Relaxed structures from a DFT study of gaseous MoI2; name: molybdenum diiodide

They can include metastable forms and fragments. An ion may have rearranged or come apart. Learned potentials proposed many of the starting structures.

The neutral form of MoI2 (2 I and 1 Mo atoms, quintet), relaxed in ωB97X-D3(BJ):
3
pbc="F F F"
Mo -0.454 -0.571 0.268
I 2.008 -0.588 1.025
I -1.554 1.159 -1.293

The cation of MoI2 (2 I and 1 Mo atoms, charge +1, quartet), relaxed in ωB97X-D3(BJ):
3
pbc="F F F"
Mo 0.598 0.085 -0.538
I 0.42 -2.015 0.759
I -1.018 1.93 -0.22

The anion of MoI2 (2 I and 1 Mo atoms, charge -1, sextet), relaxed in ωB97X-D3(BJ):
3
pbc="F F F"
Mo 0 -0.005 -0.003
I 2.09 -0.993 1.43
I -2.09 0.997 -1.427
